Relaxed structures from a DFT study of an adlayer of C2H5 on Ir(111)

They can include metastable forms and reference structures, such as a clean host or a free molecule. Learned potentials proposed many of the starting structures, and made any amorphous part.

A slab (C18H45Ir96), relaxed in rev-vdW-DF2 with the first 64 atoms held:
159
Lattice="10.9144 0 0 -5.4572 9.4522 0 0 0 27.5" pbc="T T F"
Ir 1.364 0.788 6
Ir 4.093 0.788 6
Ir 6.822 0.788 6
Ir 9.55 0.788 6
Ir 0 3.151 6
Ir 2.729 3.151 6
Ir 5.457 3.151 6
Ir 8.186 3.151 6
Ir -1.364 5.514 6
Ir 1.364 5.514 6
Ir 4.093 5.514 6
Ir 6.822 5.514 6
Ir -2.729 7.877 6
Ir 0 7.877 6
Ir 2.729 7.877 6
Ir 5.457 7.877 6
Ir 0 0 8.228
Ir 2.729 0 8.228
Ir 5.457 0 8.228
Ir 8.186 0 8.228
Ir -1.364 2.363 8.228
Ir 1.364 2.363 8.228
Ir 4.093 2.363 8.228
Ir 6.822 2.363 8.228
Ir -2.729 4.726 8.228
Ir 0 4.726 8.228
Ir 2.729 4.726 8.228
Ir 5.457 4.726 8.228
Ir -4.093 7.089 8.228
Ir -1.364 7.089 8.228
Ir 1.364 7.089 8.228
Ir 4.093 7.089 8.228
Ir 0 1.575 10.456
Ir 2.729 1.575 10.456
Ir 5.457 1.575 10.456
Ir 8.186 1.575 10.456
Ir -1.364 3.938 10.456
Ir 1.364 3.938 10.456
Ir 4.093 3.938 10.456
Ir 6.822 3.938 10.456
Ir -2.729 6.301 10.456
Ir 0 6.301 10.456
Ir 2.729 6.301 10.456
Ir 5.457 6.301 10.456
Ir -4.093 8.665 10.456
Ir -1.364 8.665 10.456
Ir 1.364 8.665 10.456
Ir 4.093 8.665 10.456
Ir 1.364 0.788 12.684
Ir 4.093 0.788 12.684
Ir 6.822 0.788 12.684
Ir 9.55 0.788 12.684
Ir 0 3.151 12.684
Ir 2.729 3.151 12.684
Ir 5.457 3.151 12.684
Ir 8.186 3.151 12.684
Ir -1.364 5.514 12.684
Ir 1.364 5.514 12.684
Ir 4.093 5.514 12.684
Ir 6.822 5.514 12.684
Ir -2.729 7.877 12.684
Ir 0 7.877 12.684
Ir 2.729 7.877 12.684
Ir 5.457 7.877 12.684
Ir 8.226 0.012 14.923
Ir 1.357 2.325 14.866
Ir 9.554 2.344 14.909
Ir 4.1 2.371 14.892
Ir 6.817 2.364 14.923
Ir -2.73 4.743 14.897
Ir -0.001 4.748 14.869
Ir 2.735 4.723 14.878
Ir 5.451 4.736 14.921
Ir -1.371 7.098 14.947
Ir 1.363 7.094 14.883
Ir 4.131 7.108 14.929
Ir -2.742 9.414 14.936
Ir -0.006 9.437 14.876
Ir -4.081 7.092 14.979
Ir -5.448 9.435 14.961
Ir 2.722 1.563 17.009
Ir 5.475 1.582 17.046
Ir 1.396 3.929 16.975
Ir -1.385 3.97 16.998
Ir 2.753 6.299 17.001
Ir 1.398 8.667 16.992
Ir 6.825 3.951 17.051
Ir 0.01 1.613 17.162
Ir 8.155 1.619 17.198
Ir 4.05 3.938 17.233
Ir 5.461 6.244 17.175
Ir -2.647 6.282 17.216
Ir 0.074 6.332 17.207
Ir -1.351 8.714 17.212
Ir 4.086 8.678 17.235
Ir -4.09 8.66 17.267
H 5.385 1.195 18.827
H 1.144 3.442 18.822
H -0.63 3.499 18.946
C 4.906 0.121 18.992
C 0.219 2.768 18.956
H 3.08 2.334 19.108
H 1.939 5.906 19.085
C 3.681 3.269 19.241
C 0.849 6.092 19.204
H 2.979 7.356 19.217
H 0.366 8.99 19.16
H 2.365 8.991 19.154
H 1.905 0.593 19.335
C 8.284 1.938 19.302
C 5.251 6.083 19.276
C -2.393 6.352 19.336
C 3.291 8.401 19.253
H 0.243 0.088 19.416
H 8.605 2.977 19.368
H 0.471 5.097 19.437
H 4.174 6.014 19.436
C -4.194 9.16 19.389
H 9.149 1.318 19.527
H 4.669 2.907 19.54
H 6.628 4.406 19.506
H -3.408 6.666 19.544
H 5.543 7.094 19.542
H -1.76 7.234 19.461
C 5.972 5.05 20.119
H 6.352 2.365 20.234
H 3.294 0.812 20.349
H 1.98 4.175 20.313
H 8.334 4.388 20.326
H -0.937 5.011 20.315
C 4.277 0.343 20.364
C 7.243 1.741 20.381
C 0.353 2.376 20.435
C 3.049 4.001 20.425
C -1.986 5.301 20.354
H 1.183 7.921 20.393
H 6.925 0.701 20.504
C 0.696 6.945 20.454
H -0.44 1.69 20.749
H 1.319 1.922 20.678
H 5.29 4.386 20.653
H 3.491 4.977 20.652
H -0.346 7.099 20.744
C -3.931 8.491 20.742
C 3.804 8.603 20.684
H 9.924 0.005 20.848
H 6.591 5.521 20.892
H -2.926 8.099 20.885
H -1.261 8.836 20.885
H 4.928 0.977 20.985
H 6.288 7.69 21.006
H 0.244 3.279 21.06
H 4.322 7.711 21.054
H 7.685 2.049 21.349
H 3.18 3.374 21.328
H 1.183 6.409 21.293
H 2.936 8.755 21.348
H -2.144 5.732 21.364
H -4.076 9.275 21.512

A slab (C18H45Ir96), relaxed in rev-vdW-DF2 with the first 64 atoms held:
159
Lattice="10.9144 0 0 -5.4572 9.4522 0 0 0 27.5" pbc="T T F"
Ir 1.364 0.788 6
Ir 4.093 0.788 6
Ir 6.822 0.788 6
Ir 9.55 0.788 6
Ir 0 3.151 6
Ir 2.729 3.151 6
Ir 5.457 3.151 6
Ir 8.186 3.151 6
Ir -1.364 5.514 6
Ir 1.364 5.514 6
Ir 4.093 5.514 6
Ir 6.822 5.514 6
Ir -2.729 7.877 6
Ir 0 7.877 6
Ir 2.729 7.877 6
Ir 5.457 7.877 6
Ir 0 0 8.228
Ir 2.729 0 8.228
Ir 5.457 0 8.228
Ir 8.186 0 8.228
Ir -1.364 2.363 8.228
Ir 1.364 2.363 8.228
Ir 4.093 2.363 8.228
Ir 6.822 2.363 8.228
Ir -2.729 4.726 8.228
Ir 0 4.726 8.228
Ir 2.729 4.726 8.228
Ir 5.457 4.726 8.228
Ir -4.093 7.089 8.228
Ir -1.364 7.089 8.228
Ir 1.364 7.089 8.228
Ir 4.093 7.089 8.228
Ir 0 1.575 10.456
Ir 2.729 1.575 10.456
Ir 5.457 1.575 10.456
Ir 8.186 1.575 10.456
Ir -1.364 3.938 10.456
Ir 1.364 3.938 10.456
Ir 4.093 3.938 10.456
Ir 6.822 3.938 10.456
Ir -2.729 6.301 10.456
Ir 0 6.301 10.456
Ir 2.729 6.301 10.456
Ir 5.457 6.301 10.456
Ir -4.093 8.665 10.456
Ir -1.364 8.665 10.456
Ir 1.364 8.665 10.456
Ir 4.093 8.665 10.456
Ir 1.364 0.788 12.684
Ir 4.093 0.788 12.684
Ir 6.822 0.788 12.684
Ir 9.55 0.788 12.684
Ir 0 3.151 12.684
Ir 2.729 3.151 12.684
Ir 5.457 3.151 12.684
Ir 8.186 3.151 12.684
Ir -1.364 5.514 12.684
Ir 1.364 5.514 12.684
Ir 4.093 5.514 12.684
Ir 6.822 5.514 12.684
Ir -2.729 7.877 12.684
Ir 0 7.877 12.684
Ir 2.729 7.877 12.684
Ir 5.457 7.877 12.684
Ir 5.473 0.011 14.874
Ir 8.22 0.006 14.928
Ir 1.356 2.346 14.876
Ir 6.812 2.344 14.917
Ir 9.551 2.329 14.913
Ir 4.101 2.377 14.914
Ir 0.006 4.739 14.874
Ir 2.733 4.737 14.912
Ir 5.439 4.725 14.914
Ir 8.176 4.72 14.867
Ir -1.35 7.088 14.891
Ir 1.356 7.092 14.906
Ir -2.749 9.435 14.885
Ir 4.104 7.096 14.963
Ir 6.815 7.082 14.956
Ir 5.457 9.438 14.96
Ir 2.735 1.562 17.006
Ir -1.372 3.942 16.981
Ir 1.368 3.929 17.011
Ir 6.786 3.929 17.015
Ir -1.344 8.67 17.008
Ir 1.382 8.688 17.02
Ir -2.691 6.285 17.089
Ir 2.708 6.333 17.094
Ir 5.424 1.54 17.188
Ir 0.029 1.615 17.198
Ir 8.16 1.627 17.215
Ir 4.041 3.957 17.222
Ir 5.492 6.253 17.159
Ir -4.037 8.664 17.209
Ir 4.121 8.681 17.235
Ir 0.019 6.304 17.451
H -2.534 6.278 18.902
H 0.974 3.457 18.966
H 2.488 6.381 18.952
H -0.894 9.156 19.004
C 5.269 0.575 19.141
C 0.257 2.59 19.133
H 8.189 3.46 19.115
C -1.359 6.282 19.09
C 1.333 6.309 19.144
H 6.258 0.088 19.198
H 2.307 0.631 19.238
C 7.76 2.449 19.209
H 3.111 2.529 19.216
H 6.672 2.602 19.186
H -0.712 3.097 19.226
C 3.717 3.452 19.276
C 5.53 6.212 19.264
C -3.707 9.131 19.286
H 9.735 0.572 19.422
H -1.262 7.311 19.43
C 3.834 9.03 19.366
H 2.757 9.218 19.354
H 4.728 3.097 19.463
H 1.254 5.27 19.463
H 4.462 6.198 19.466
H 5.876 7.221 19.457
H -4.736 9.407 19.503
H 5.877 4.225 20.126
H 7.313 5.225 20.057
H -1.759 4.399 20.172
C 6.232 5.255 20.199
H 1.627 8.193 20.239
C -1.252 5.356 20.306
C 1.167 7.213 20.368
C 4.94 1.091 20.546
C 0.642 2.091 20.532
C 3.241 4.205 20.515
C -3.156 8.379 20.495
H 1.712 1.887 20.648
C 8.084 1.969 20.622
H 2.152 4.216 20.625
H -0.217 5.129 20.581
H 3.596 5.237 20.603
H -3.458 7.33 20.575
H 0.121 7.383 20.643
H -2.064 8.423 20.578
H 3.874 1.306 20.687
C 4.154 8.325 20.684
H 0.102 1.188 20.845
H 9.153 1.895 20.837
H 5.505 1.985 20.837
H 3.735 7.321 20.795
H 7.621 1.007 20.875
H 5.221 8.261 20.923
H 6.052 5.583 21.244
H -1.716 5.848 21.179
H 1.65 6.733 21.236
H 5.208 0.3 21.272
H 7.668 2.716 21.328
H 0.385 2.884 21.259
H 3.63 3.67 21.403
H -3.54 8.885 21.403
H 3.694 8.937 21.485

A slab (C18H45Ir96), relaxed in rev-vdW-DF2 with the first 64 atoms held:
159
Lattice="10.9144 0 0 -5.4572 9.4522 0 0 0 27.5" pbc="T T F"
Ir 1.364 0.788 6
Ir 4.093 0.788 6
Ir 6.822 0.788 6
Ir 9.55 0.788 6
Ir 0 3.151 6
Ir 2.729 3.151 6
Ir 5.457 3.151 6
Ir 8.186 3.151 6
Ir -1.364 5.514 6
Ir 1.364 5.514 6
Ir 4.093 5.514 6
Ir 6.822 5.514 6
Ir -2.729 7.877 6
Ir 0 7.877 6
Ir 2.729 7.877 6
Ir 5.457 7.877 6
Ir 0 0 8.228
Ir 2.729 0 8.228
Ir 5.457 0 8.228
Ir 8.186 0 8.228
Ir -1.364 2.363 8.228
Ir 1.364 2.363 8.228
Ir 4.093 2.363 8.228
Ir 6.822 2.363 8.228
Ir -2.729 4.726 8.228
Ir 0 4.726 8.228
Ir 2.729 4.726 8.228
Ir 5.457 4.726 8.228
Ir -4.093 7.089 8.228
Ir -1.364 7.089 8.228
Ir 1.364 7.089 8.228
Ir 4.093 7.089 8.228
Ir 0 1.575 10.456
Ir 2.729 1.575 10.456
Ir 5.457 1.575 10.456
Ir 8.186 1.575 10.456
Ir -1.364 3.938 10.456
Ir 1.364 3.938 10.456
Ir 4.093 3.938 10.456
Ir 6.822 3.938 10.456
Ir -2.729 6.301 10.456
Ir 0 6.301 10.456
Ir 2.729 6.301 10.456
Ir 5.457 6.301 10.456
Ir -4.093 8.665 10.456
Ir -1.364 8.665 10.456
Ir 1.364 8.665 10.456
Ir 4.093 8.665 10.456
Ir 1.364 0.788 12.684
Ir 4.093 0.788 12.684
Ir 6.822 0.788 12.684
Ir 9.55 0.788 12.684
Ir 0 3.151 12.684
Ir 2.729 3.151 12.684
Ir 5.457 3.151 12.684
Ir 8.186 3.151 12.684
Ir -1.364 5.514 12.684
Ir 1.364 5.514 12.684
Ir 4.093 5.514 12.684
Ir 6.822 5.514 12.684
Ir -2.729 7.877 12.684
Ir 0 7.877 12.684
Ir 2.729 7.877 12.684
Ir 5.457 7.877 12.684
Ir 8.233 0.007 14.908
Ir -1.351 2.346 14.908
Ir 1.358 2.336 14.873
Ir 4.094 2.381 14.888
Ir 6.829 2.365 14.907
Ir -2.728 4.749 14.893
Ir 0.006 4.748 14.862
Ir 2.757 4.74 14.878
Ir -1.363 7.095 14.937
Ir 1.381 7.092 14.879
Ir -2.737 9.417 14.921
Ir -0.001 9.438 14.863
Ir 0.004 0 14.974
Ir 5.471 4.736 14.968
Ir -4.076 7.096 14.981
Ir 4.14 7.098 14.965
Ir 2.72 1.581 16.999
Ir 5.45 1.58 17.018
Ir 1.379 3.924 16.975
Ir -1.301 3.984 16.995
Ir 2.756 6.314 17.05
Ir 1.412 8.676 16.984
Ir 8.16 1.616 17.137
Ir 6.821 3.933 17.087
Ir 4.033 3.935 17.228
Ir -2.639 6.285 17.194
Ir 0.08 6.32 17.191
Ir 5.51 6.261 17.222
Ir -4.106 8.693 17.202
Ir -1.294 8.707 17.152
Ir -0.031 1.64 17.276
Ir 4.091 8.67 17.262
H 5.38 1.121 18.864
H 7.226 3.647 18.869
C 5.01 0.031 19.007
C 7.794 2.612 18.97
H 2.158 6.253 18.97
H 2.339 0.753 19.077
C 1.023 6.12 19.101
H 0.51 8.939 19.08
H 8.798 2.986 19.188
H 0.393 3.435 19.165
H 2.349 9.025 19.173
C -3.522 9.176 19.172
H 3.598 2.305 19.262
C 0.282 2.351 19.337
C 3.888 3.367 19.29
H 0.962 5.046 19.308
C 5.269 6.263 19.347
C -2.369 6.391 19.3
H -2.631 8.575 19.267
C 3.432 8.89 19.337
H 4.188 6.13 19.356
H -1.62 7.18 19.385
H 9.266 0.451 19.486
H 1.298 1.995 19.506
H 5.453 7.322 19.504
H 4.946 3.38 19.564
H -3.325 6.797 19.618
H -1.013 4.799 19.874
C -1.948 5.264 20.209
C 7.181 2.057 20.254
H 6.092 2.161 20.289
H 6.194 4.47 20.298
H 8.209 4.493 20.317
C 4.468 0.115 20.447
H 7.425 1 20.405
H 2.012 3.747 20.352
C 3.075 3.993 20.417
C 0.715 6.854 20.4
H 1.105 7.873 20.433
H -5.319 9.413 20.372
H 3.164 5.082 20.491
C 5.847 5.482 20.524
C -4.289 9.092 20.469
H 3.744 0.925 20.595
H -0.352 6.903 20.61
H 3.128 7.112 20.631
C -0.472 2.245 20.679
C 3.537 8.124 20.661
H -1.169 3.071 20.843
H -1.466 8.635 20.778
H 9.885 1.321 20.863
H -4.27 8.076 20.888
H 6.678 6.002 21.015
H 5.312 0.3 21.131
H 7.579 2.609 21.123
H 4.536 8.051 21.09
H 1.646 0.29 21.225
H -1.773 5.653 21.232
H 1.18 6.305 21.238
H 5.067 5.374 21.295
H 3.44 3.579 21.377
H 2.924 8.682 21.399
H 0.279 2.312 21.486

A slab (C18H45Ir96), relaxed in rev-vdW-DF2 with the first 64 atoms held:
159
Lattice="10.9144 0 0 -5.4572 9.4522 0 0 0 27.5" pbc="T T F"
Ir 1.364 0.788 6
Ir 4.093 0.788 6
Ir 6.822 0.788 6
Ir 9.55 0.788 6
Ir 0 3.151 6
Ir 2.729 3.151 6
Ir 5.457 3.151 6
Ir 8.186 3.151 6
Ir -1.364 5.514 6
Ir 1.364 5.514 6
Ir 4.093 5.514 6
Ir 6.822 5.514 6
Ir -2.729 7.877 6
Ir 0 7.877 6
Ir 2.729 7.877 6
Ir 5.457 7.877 6
Ir 0 0 8.228
Ir 2.729 0 8.228
Ir 5.457 0 8.228
Ir 8.186 0 8.228
Ir -1.364 2.363 8.228
Ir 1.364 2.363 8.228
Ir 4.093 2.363 8.228
Ir 6.822 2.363 8.228
Ir -2.729 4.726 8.228
Ir 0 4.726 8.228
Ir 2.729 4.726 8.228
Ir 5.457 4.726 8.228
Ir -4.093 7.089 8.228
Ir -1.364 7.089 8.228
Ir 1.364 7.089 8.228
Ir 4.093 7.089 8.228
Ir 0 1.575 10.456
Ir 2.729 1.575 10.456
Ir 5.457 1.575 10.456
Ir 8.186 1.575 10.456
Ir -1.364 3.938 10.456
Ir 1.364 3.938 10.456
Ir 4.093 3.938 10.456
Ir 6.822 3.938 10.456
Ir -2.729 6.301 10.456
Ir 0 6.301 10.456
Ir 2.729 6.301 10.456
Ir 5.457 6.301 10.456
Ir -4.093 8.665 10.456
Ir -1.364 8.665 10.456
Ir 1.364 8.665 10.456
Ir 4.093 8.665 10.456
Ir 1.364 0.788 12.684
Ir 4.093 0.788 12.684
Ir 6.822 0.788 12.684
Ir 9.55 0.788 12.684
Ir 0 3.151 12.684
Ir 2.729 3.151 12.684
Ir 5.457 3.151 12.684
Ir 8.186 3.151 12.684
Ir -1.364 5.514 12.684
Ir 1.364 5.514 12.684
Ir 4.093 5.514 12.684
Ir 6.822 5.514 12.684
Ir -2.729 7.877 12.684
Ir 0 7.877 12.684
Ir 2.729 7.877 12.684
Ir 5.457 7.877 12.684
Ir 5.467 0.007 14.88
Ir 8.225 0.001 14.918
Ir 1.363 2.347 14.872
Ir 6.813 2.343 14.921
Ir 9.561 2.328 14.904
Ir 4.111 2.376 14.912
Ir 0.008 4.738 14.873
Ir 2.755 4.74 14.892
Ir 8.18 4.718 14.875
Ir -1.349 7.08 14.886
Ir 1.359 7.085 14.902
Ir -2.749 9.437 14.875
Ir 5.462 4.712 14.958
Ir 4.118 7.093 14.963
Ir 6.821 7.086 14.974
Ir -5.451 9.441 14.963
Ir 2.739 1.572 16.989
Ir 1.382 3.946 16.986
Ir -1.295 3.954 16.973
Ir -1.363 8.68 16.987
Ir 1.38 8.688 17.01
Ir 8.167 1.611 17.147
Ir 6.786 3.909 17.07
Ir -2.684 6.293 17.09
Ir 2.709 6.326 17.082
Ir 0.043 1.622 17.233
Ir 4.038 3.946 17.227
Ir 5.489 6.259 17.183
Ir 4.112 8.686 17.231
Ir 5.429 1.509 17.256
Ir -4.08 8.676 17.261
Ir 0.023 6.321 17.483
H 7.346 3.718 18.84
C 8.036 2.771 18.934
H -2.535 6.263 18.896
H -1.869 3.24 18.954
H 2.443 6.417 18.975
H -2.159 9.002 19.009
C -1.365 6.316 19.113
H -0.182 9.026 19.113
C 0.471 2.376 19.249
H 3.375 2.419 19.235
H 1.564 2.465 19.218
H 0.104 3.414 19.245
C 1.308 6.287 19.191
C -3.249 9.004 19.229
H 2.565 9.162 19.248
C 5.477 0.646 19.281
C 3.833 3.419 19.283
C 5.463 6.256 19.296
C 3.654 9.044 19.324
H 1.991 0.608 19.412
H 9.509 0.602 19.407
H 6.551 0.678 19.467
H 4.885 3.203 19.48
H 1.262 5.234 19.477
H 4.392 6.184 19.47
H -1.304 7.346 19.474
H 5.747 7.29 19.471
H -1.817 4.449 20.17
H 7.255 5.329 20.165
H 5.815 4.335 20.289
C -1.263 5.371 20.319
C 6.171 5.365 20.292
H 1.472 8.187 20.282
C 7.702 2.367 20.374
C 1.104 7.172 20.424
H 3.672 0.971 20.53
H 2.126 4 20.525
C 3.216 4.115 20.489
H -3.292 7.177 20.483
C 4.763 0.978 20.596
H 8.009 1.343 20.615
C 0.129 1.788 20.616
H 6.637 2.462 20.578
H -0.236 5.084 20.569
H 3.449 5.181 20.589
C -3.369 8.259 20.559
C 3.928 8.339 20.645
H 0.402 0.735 20.712
H 0.06 7.259 20.734
H 3.57 7.309 20.713
H -0.924 1.888 20.89
H 4.979 8.328 20.932
H 5.039 1.938 21.046
H 8.21 3.041 21.084
H -4.295 8.477 21.1
H -1.683 5.863 21.212
H -2.551 8.592 21.223
H 5.053 0.199 21.328
H 5.985 5.757 21.312
H 1.645 6.73 21.277
H 0.71 2.34 21.381
H 3.606 3.626 21.402
H 3.396 8.905 21.436

A slab (C20H50Ir96), relaxed in rev-vdW-DF2 with the first 64 atoms held:
166
Lattice="10.9144 0 0 -5.4572 9.4522 0 0 0 27.5" pbc="T T F"
Ir 1.364 0.788 6
Ir 4.093 0.788 6
Ir 6.822 0.788 6
Ir 9.55 0.788 6
Ir 0 3.151 6
Ir 2.729 3.151 6
Ir 5.457 3.151 6
Ir 8.186 3.151 6
Ir -1.364 5.514 6
Ir 1.364 5.514 6
Ir 4.093 5.514 6
Ir 6.822 5.514 6
Ir -2.729 7.877 6
Ir 0 7.877 6
Ir 2.729 7.877 6
Ir 5.457 7.877 6
Ir 0 0 8.228
Ir 2.729 0 8.228
Ir 5.457 0 8.228
Ir 8.186 0 8.228
Ir -1.364 2.363 8.228
Ir 1.364 2.363 8.228
Ir 4.093 2.363 8.228
Ir 6.822 2.363 8.228
Ir -2.729 4.726 8.228
Ir 0 4.726 8.228
Ir 2.729 4.726 8.228
Ir 5.457 4.726 8.228
Ir -4.093 7.089 8.228
Ir -1.364 7.089 8.228
Ir 1.364 7.089 8.228
Ir 4.093 7.089 8.228
Ir 0 1.575 10.456
Ir 2.729 1.575 10.456
Ir 5.457 1.575 10.456
Ir 8.186 1.575 10.456
Ir -1.364 3.938 10.456
Ir 1.364 3.938 10.456
Ir 4.093 3.938 10.456
Ir 6.822 3.938 10.456
Ir -2.729 6.301 10.456
Ir 0 6.301 10.456
Ir 2.729 6.301 10.456
Ir 5.457 6.301 10.456
Ir -4.093 8.665 10.456
Ir -1.364 8.665 10.456
Ir 1.364 8.665 10.456
Ir 4.093 8.665 10.456
Ir 1.364 0.788 12.684
Ir 4.093 0.788 12.684
Ir 6.822 0.788 12.684
Ir 9.55 0.788 12.684
Ir 0 3.151 12.684
Ir 2.729 3.151 12.684
Ir 5.457 3.151 12.684
Ir 8.186 3.151 12.684
Ir -1.364 5.514 12.684
Ir 1.364 5.514 12.684
Ir 4.093 5.514 12.684
Ir 6.822 5.514 12.684
Ir -2.729 7.877 12.684
Ir 0 7.877 12.684
Ir 2.729 7.877 12.684
Ir 5.457 7.877 12.684
Ir 8.22 0.018 14.898
Ir -1.35 2.347 14.902
Ir 1.366 2.373 14.93
Ir 4.093 2.38 14.94
Ir 6.81 2.357 14.908
Ir -2.719 4.731 14.879
Ir 0.021 4.734 14.9
Ir 2.748 4.716 14.916
Ir -1.362 7.072 14.895
Ir 1.386 7.065 14.892
Ir 4.132 7.093 14.925
Ir -2.745 9.445 14.871
Ir 0.023 9.447 14.898
Ir 5.458 9.44 14.949
Ir 5.465 4.737 14.951
Ir -4.091 7.095 14.961
Ir 2.739 1.594 17.031
Ir 6.815 3.948 17.031
Ir -1.294 3.973 16.998
Ir 2.775 6.261 17.025
Ir -1.355 8.652 16.968
Ir 1.394 8.663 16.999
Ir 8.154 1.654 17.144
Ir -2.687 6.257 17.139
Ir 5.424 1.512 17.205
Ir -0.033 1.569 17.157
Ir 1.359 3.952 17.205
Ir 0.038 6.359 17.196
Ir -4.086 8.695 17.184
Ir 4.04 8.665 17.21
Ir 4.134 3.956 17.259
Ir 5.505 6.33 17.26
H 7.325 3.728 18.813
H 1.755 8.395 18.824
H 2.593 0.976 18.884
H -2.087 8.863 18.898
C 7.982 2.782 18.962
H 8.974 3.273 19.006
H -0.274 9.087 19.046
C -3.107 9.308 18.966
C 2.851 8.696 19.051
H 8.261 0.323 19.185
C 5.404 0.695 19.224
C -2.591 6.434 19.23
C 0.017 1.787 19.261
H 5.166 2.815 19.342
H 2.422 3.064 19.328
C 1.789 3.952 19.333
H 5.636 4.489 19.33
H 2.485 4.791 19.333
H 1.483 6.297 19.341
C 0.4 6.441 19.322
H -1.793 7.16 19.296
H 6.467 0.699 19.441
H 1.085 1.813 19.449
H -0.322 2.813 19.362
C 4.775 3.824 19.367
H 4.152 6.363 19.398
C 5.191 6.703 19.409
H -3.52 6.95 19.418
H 5.165 7.793 19.351
H -0.037 5.467 19.498
H -1.527 4.736 20.102
H 5.033 9.359 20.188
C 10.302 0.962 20.338
H 3.682 1.544 20.328
C -2.379 5.391 20.291
H 9.236 1.092 20.43
C 7.598 2.455 20.426
H 7.662 4.764 20.438
C -3.478 9.118 20.447
C 4.659 1.089 20.495
H 2.661 7.04 20.537
C 0.073 7.317 20.527
C 2.978 8.085 20.46
H 0.606 8.264 20.555
H -4.424 8.613 20.585
H 7.461 1.394 20.659
H 6.663 2.956 20.696
H -0.047 4.043 20.693
C 1.045 3.977 20.692
C 4.103 4.026 20.728
H -0.984 7.544 20.689
C 5.767 6.344 20.788
H 3.666 5.017 20.893
H 6.023 5.301 20.945
H 3.983 8.149 20.87
H 1.919 0.624 20.978
H 3.343 3.288 20.98
H -2.712 8.519 20.956
H 4.5 0.194 21.113
H 5.23 1.783 21.118
H 8.377 2.837 21.101
H 6.639 6.92 21.091
H 2.344 8.674 21.143
H -0.177 1.243 21.317
H 1.279 3.066 21.266
H 1.404 4.826 21.295
H -2.193 5.885 21.264
H 0.397 6.753 21.422
H 4.884 3.905 21.502
H 4.984 6.568 21.534
